Relaxed structures from a DFT study of SiCl3 adsorbed on Ni/Si-terminated NiSi(010) (axes b < a < c)

They can include metastable forms and reference structures, such as a clean host or a free molecule. Learned potentials proposed many of the starting structures, and made any amorphous part.

A slab (Cl3Ni40Si41), relaxed in rev-vdW-DF2 with the first 32 atoms held:
84
Lattice="11.2008 0 0 -5.6004 10.3126 0 0 0 22.5" pbc="T T F"
Ni 1.742 0.04 6
Ni 7.342 0.04 6
Si -0.473 0.931 6
Si 5.128 0.931 6
Ni 1.058 2.618 6
Ni 6.659 2.618 6
Si 3.273 3.509 6
Si 8.873 3.509 6
Ni 1.742 5.196 6
Ni 7.343 5.196 6
Si -0.473 6.087 6
Si 5.128 6.087 6
Ni 1.058 7.774 6
Ni 6.659 7.774 6
Si -2.328 8.666 6
Si 3.273 8.666 6
Si 2.328 1.647 7.682
Si 7.928 1.647 7.682
Ni -1.058 2.538 7.682
Ni 4.542 2.538 7.682
Si 0.473 4.225 7.682
Si 6.073 4.225 7.682
Ni -1.742 5.117 7.682
Ni 3.858 5.117 7.682
Si -3.273 6.803 7.682
Si 2.328 6.803 7.682
Ni -1.058 7.695 7.682
Ni 4.542 7.695 7.682
Si 0.473 9.382 7.682
Si 6.073 9.382 7.682
Ni -1.742 10.273 7.682
Ni 3.858 10.273 7.682
Si 5.149 0.926 9.34
Si 3.214 3.482 9.306
Ni 7.383 5.199 9.332
Si 5.213 6.1 9.273
Ni 1.016 7.781 9.347
Si 3.229 8.696 9.301
Ni 1.761 0.051 9.371
Ni 7.329 0.06 9.371
Si -0.466 0.97 9.351
Ni 1.041 2.639 9.356
Ni 6.683 2.639 9.384
Si 8.899 3.515 9.377
Ni 1.708 5.2 9.364
Si -0.498 6.08 9.378
Ni 6.692 7.795 9.35
Si -2.301 8.641 9.394
Ni 3.868 5.131 10.796
Ni 4.549 2.548 10.94
Ni 4.523 7.709 10.89
Si 6.051 4.284 11.016
Si 2.361 6.84 10.954
Si 6.049 9.374 10.985
Ni -1.735 10.276 11.03
Ni 3.872 10.289 10.983
Si 2.344 1.69 11.067
Si 7.949 1.666 11.069
Ni -1.089 2.567 11.11
Si 0.496 4.208 11.114
Ni -1.706 5.082 11.097
Si -3.303 6.71 11.084
Si 0.437 9.322 11.053
Ni -1.092 7.62 11.165
Ni 7.367 0.029 12.525
Ni 1.727 0.058 12.528
Ni 6.608 2.68 12.533
Ni 1.929 5.277 12.493
Ni 6.528 7.796 12.525
Si -0.345 0.924 12.569
Si 5.24 0.907 12.607
Si 3.363 3.535 12.617
Si 4.932 6.083 12.603
Ni 1.148 7.784 12.576
Si -2.501 8.631 12.619
Ni 1.181 2.685 12.722
Ni 7.109 5.269 12.716
Si 3.284 8.608 12.652
Si 8.716 3.559 12.821
Si -0.271 6.017 12.796
Si -1.219 4.675 14.578
Cl -3.248 6.027 14.649
Cl 0.493 3.159 14.855
Cl -1.064 5.104 16.623

A slab (Cl3Ni40Si41), relaxed in rev-vdW-DF2 with the first 32 atoms held:
84
Lattice="11.2008 0 0 -5.6004 10.3126 0 0 0 22.5" pbc="T T F"
Ni 1.742 0.04 6
Ni 7.342 0.04 6
Si -0.473 0.931 6
Si 5.128 0.931 6
Ni 1.058 2.618 6
Ni 6.659 2.618 6
Si 3.273 3.509 6
Si 8.873 3.509 6
Ni 1.742 5.196 6
Ni 7.343 5.196 6
Si -0.473 6.087 6
Si 5.128 6.087 6
Ni 1.058 7.774 6
Ni 6.659 7.774 6
Si -2.328 8.666 6
Si 3.273 8.666 6
Si 2.328 1.647 7.682
Si 7.928 1.647 7.682
Ni -1.058 2.538 7.682
Ni 4.542 2.538 7.682
Si 0.473 4.225 7.682
Si 6.073 4.225 7.682
Ni -1.742 5.117 7.682
Ni 3.858 5.117 7.682
Si -3.273 6.803 7.682
Si 2.328 6.803 7.682
Ni -1.058 7.695 7.682
Ni 4.542 7.695 7.682
Si 0.473 9.382 7.682
Si 6.073 9.382 7.682
Ni -1.742 10.273 7.682
Ni 3.858 10.273 7.682
Ni 1.764 0.044 9.341
Ni 7.34 0.051 9.339
Si -0.452 0.943 9.335
Si 5.14 0.941 9.343
Si 3.254 3.511 9.345
Si 5.172 6.089 9.327
Si 3.251 8.682 9.32
Ni 1.055 2.634 9.363
Ni 6.662 2.64 9.37
Si 8.872 3.525 9.356
Ni 1.724 5.206 9.391
Ni 7.359 5.207 9.358
Si -0.489 6.099 9.363
Ni 1.041 7.784 9.359
Ni 6.678 7.786 9.362
Si -2.318 8.644 9.375
Ni 4.546 7.721 10.946
Si 2.348 1.637 11.032
Si 7.919 1.599 11.026
Ni -1.081 2.533 11.027
Ni 4.534 2.543 11.01
Ni 3.886 5.13 10.964
Si 2.38 6.84 11
Si 0.454 9.365 11.034
Si 6.075 9.406 11.009
Ni -1.728 10.271 11.011
Ni 3.887 10.277 10.992
Si 0.438 4.22 11.069
Si 6.07 4.256 11.075
Ni -1.735 5.123 11.07
Si -3.302 6.763 11.094
Ni -1.095 7.678 11.116
Ni 6.616 2.61 12.549
Ni 1.802 5.255 12.493
Ni 7.349 0.035 12.572
Ni 1.726 0.087 12.584
Ni 1.076 2.645 12.566
Si 3.209 3.494 12.639
Si 8.694 3.467 12.559
Ni 1.139 7.828 12.559
Ni 6.604 7.846 12.561
Si -0.407 0.908 12.661
Si 5.192 0.864 12.675
Ni 7.255 5.244 12.728
Si -0.34 6.096 12.695
Si 5.1 6.123 12.652
Si 3.283 8.646 12.681
Si -2.434 8.683 12.676
Si -1.131 5.725 14.869
Cl 7.961 5.866 15.089
Cl -0.662 3.826 15.562
Cl -0.355 7.088 16.208

A slab (Cl3Ni40Si41), relaxed in rev-vdW-DF2 with the first 32 atoms held:
84
Lattice="11.2008 0 0 -5.6004 10.3126 0 0 0 22.5" pbc="T T F"
Ni 1.742 0.04 6
Ni 7.342 0.04 6
Si -0.473 0.931 6
Si 5.128 0.931 6
Ni 1.058 2.618 6
Ni 6.659 2.618 6
Si 3.273 3.509 6
Si 8.873 3.509 6
Ni 1.742 5.196 6
Ni 7.343 5.196 6
Si -0.473 6.087 6
Si 5.128 6.087 6
Ni 1.058 7.774 6
Ni 6.659 7.774 6
Si -2.328 8.666 6
Si 3.273 8.666 6
Si 2.328 1.647 7.682
Si 7.928 1.647 7.682
Ni -1.058 2.538 7.682
Ni 4.542 2.538 7.682
Si 0.473 4.225 7.682
Si 6.073 4.225 7.682
Ni -1.742 5.117 7.682
Ni 3.858 5.117 7.682
Si -3.273 6.803 7.682
Si 2.328 6.803 7.682
Ni -1.058 7.695 7.682
Ni 4.542 7.695 7.682
Si 0.473 9.382 7.682
Si 6.073 9.382 7.682
Ni -1.742 10.273 7.682
Ni 3.858 10.273 7.682
Ni 7.366 0.044 9.344
Si -0.461 0.923 9.349
Si 5.157 0.944 9.325
Ni 1.051 2.627 9.347
Si 3.264 3.518 9.35
Si 8.856 3.52 9.349
Si -0.444 6.092 9.334
Si -2.355 8.673 9.328
Ni 1.735 0.047 9.365
Ni 6.66 2.634 9.36
Ni 1.752 5.207 9.361
Ni 7.327 5.217 9.402
Si 5.12 6.107 9.356
Ni 1.072 7.788 9.351
Ni 6.645 7.789 9.351
Si 3.288 8.657 9.374
Si 2.33 1.65 11.026
Si 7.944 1.618 11.037
Ni -1.07 2.526 11.006
Ni 4.515 2.531 11.017
Si 0.449 4.216 11.029
Si 6.03 4.207 11.05
Ni -1.722 5.139 10.993
Ni 3.859 5.127 11.039
Ni -1.061 7.717 10.961
Si 0.467 9.399 11.009
Ni -1.718 10.294 10.963
Ni 3.892 10.266 11.043
Si 2.309 6.799 11.065
Si -3.251 6.868 11.055
Ni 4.519 7.692 11.108
Si 6.102 9.319 11.089
Ni 7.383 5.232 12.477
Ni 1.795 0.073 12.569
Ni 7.301 0.08 12.59
Si -0.358 0.9 12.65
Ni 1.051 2.649 12.573
Ni 6.654 2.631 12.557
Si 8.789 3.479 12.622
Ni 1.701 5.219 12.577
Si -0.421 6.076 12.642
Si 5.247 6.078 12.634
Ni 1.002 7.837 12.575
Si 5.161 0.899 12.674
Si 3.17 3.488 12.65
Ni 6.787 7.837 12.729
Si -2.26 8.7 12.679
Si 3.142 8.67 12.668
Si 4.9 6.181 14.929
Cl 6.078 7.928 15.253
Cl 3.048 6.532 15.773
Cl 5.777 4.658 16.005

A slab (Cl3Ni40Si41), relaxed in rev-vdW-DF2 with the first 32 atoms held:
84
Lattice="11.2008 0 0 -5.6004 10.3126 0 0 0 22.5" pbc="T T F"
Ni 1.742 0.04 6
Ni 7.342 0.04 6
Si -0.473 0.931 6
Si 5.128 0.931 6
Ni 1.058 2.618 6
Ni 6.659 2.618 6
Si 3.273 3.509 6
Si 8.873 3.509 6
Ni 1.742 5.196 6
Ni 7.343 5.196 6
Si -0.473 6.087 6
Si 5.128 6.087 6
Ni 1.058 7.774 6
Ni 6.659 7.774 6
Si -2.328 8.666 6
Si 3.273 8.666 6
Si 2.328 1.647 7.682
Si 7.928 1.647 7.682
Ni -1.058 2.538 7.682
Ni 4.542 2.538 7.682
Si 0.473 4.225 7.682
Si 6.073 4.225 7.682
Ni -1.742 5.117 7.682
Ni 3.858 5.117 7.682
Si -3.273 6.803 7.682
Si 2.328 6.803 7.682
Ni -1.058 7.695 7.682
Ni 4.542 7.695 7.682
Si 0.473 9.382 7.682
Si 6.073 9.382 7.682
Ni -1.742 10.273 7.682
Ni 3.858 10.273 7.682
Ni 7.364 0.051 9.33
Si 5.159 0.945 9.322
Si 3.245 3.522 9.326
Si -0.416 6.063 9.305
Si -2.391 8.678 9.29
Ni 1.716 0.061 9.351
Si -0.49 0.923 9.374
Ni 1.037 2.615 9.379
Ni 6.67 2.632 9.363
Si 8.874 3.489 9.37
Ni 1.754 5.206 9.361
Ni 7.35 5.208 9.36
Si 5.128 6.12 9.354
Ni 1.104 7.797 9.372
Ni 6.638 7.802 9.359
Si 3.298 8.683 9.37
Ni -1.021 7.698 10.822
Ni -1.758 10.275 10.925
Ni 4.5 2.561 10.962
Si 0.446 4.204 11.04
Si 6.045 4.236 11.004
Ni -1.721 5.125 10.986
Ni 3.876 5.14 11.023
Si -3.232 6.838 11.02
Si 0.467 9.435 11.016
Si 2.312 1.615 11.061
Si 7.917 1.572 11.068
Ni -1.087 2.502 11.103
Si 2.35 6.815 11.067
Ni 4.529 7.723 11.097
Si 6.097 9.39 11.103
Ni 3.893 10.248 11.098
Ni 6.588 2.661 12.512
Ni 7.359 5.23 12.527
Ni 0.996 7.829 12.525
Si 5.037 0.953 12.616
Ni 1.088 2.663 12.592
Si 8.751 3.504 12.617
Ni 1.714 5.232 12.556
Si -0.442 6.095 12.636
Si 5.27 6.105 12.619
Si -2.14 8.583 12.591
Ni 1.855 0.029 12.685
Ni 7.175 0.103 12.694
Si 3.21 3.505 12.651
Ni 6.815 7.805 12.678
Si -0.361 0.947 12.772
Si 3.142 8.668 12.779
Si 4.145 9.98 14.524
Cl -4.454 9.091 14.568
Cl 7.874 0.828 14.786
Cl 4.43 9.729 16.578

A slab (Cl3Ni40Si41), relaxed in rev-vdW-DF2 with the first 32 atoms held:
84
Lattice="11.2008 0 0 -5.6004 10.3126 0 0 0 22.5" pbc="T T F"
Ni 1.742 0.04 6
Ni 7.342 0.04 6
Si -0.473 0.931 6
Si 5.128 0.931 6
Ni 1.058 2.618 6
Ni 6.659 2.618 6
Si 3.273 3.509 6
Si 8.873 3.509 6
Ni 1.742 5.196 6
Ni 7.343 5.196 6
Si -0.473 6.087 6
Si 5.128 6.087 6
Ni 1.058 7.774 6
Ni 6.659 7.774 6
Si -2.328 8.666 6
Si 3.273 8.666 6
Si 2.328 1.647 7.682
Si 7.928 1.647 7.682
Ni -1.058 2.538 7.682
Ni 4.542 2.538 7.682
Si 0.473 4.225 7.682
Si 6.073 4.225 7.682
Ni -1.742 5.117 7.682
Ni 3.858 5.117 7.682
Si -3.273 6.803 7.682
Si 2.328 6.803 7.682
Ni -1.058 7.695 7.682
Ni 4.542 7.695 7.682
Si 0.473 9.382 7.682
Si 6.073 9.382 7.682
Ni -1.742 10.273 7.682
Ni 3.858 10.273 7.682
Si 5.162 0.932 9.325
Ni 1.037 2.628 9.343
Si 3.245 3.524 9.326
Si 5.146 6.101 9.335
Si -2.353 8.678 9.337
Ni 7.359 0.05 9.359
Ni 1.721 0.06 9.398
Si -0.494 0.945 9.371
Ni 6.68 2.631 9.354
Si 8.891 3.503 9.375
Ni 1.735 5.206 9.366
Ni 7.362 5.2 9.35
Si -0.463 6.076 9.352
Ni 1.056 7.782 9.353
Ni 6.652 7.789 9.353
Si 3.272 8.682 9.359
Ni 4.554 2.555 10.938
Si 2.372 1.708 11.02
Si 6.062 4.248 11.012
Ni 3.877 5.142 10.989
Si -3.26 6.788 11.032
Si 2.32 6.794 11.045
Ni -1.075 7.692 10.985
Ni 4.513 7.699 11.029
Si 0.443 9.382 11.018
Ni -1.722 10.292 10.98
Si 7.906 1.627 11.071
Ni -1.088 2.53 11.126
Si 0.49 4.171 11.071
Ni -1.721 5.111 11.053
Si 6.047 9.356 11.051
Ni 3.88 10.291 11.097
Ni 1.796 0.081 12.479
Ni 7.273 0.062 12.581
Ni 6.581 2.668 12.57
Si 3.315 3.511 12.634
Si 8.695 3.52 12.643
Ni 1.77 5.203 12.584
Ni 7.29 5.254 12.584
Si -0.37 6.073 12.627
Ni 1.027 7.812 12.569
Ni 6.674 7.801 12.572
Si -2.39 8.643 12.634
Si 3.139 8.644 12.643
Si -0.298 0.95 12.678
Si 5.151 0.909 12.658
Ni 1.177 2.663 12.729
Si 5.166 6.085 12.682
Cl 10.118 0.81 14.797
Si 0.549 2.658 14.825
Cl -0.715 4.044 15.745
Cl 1.776 1.973 16.344
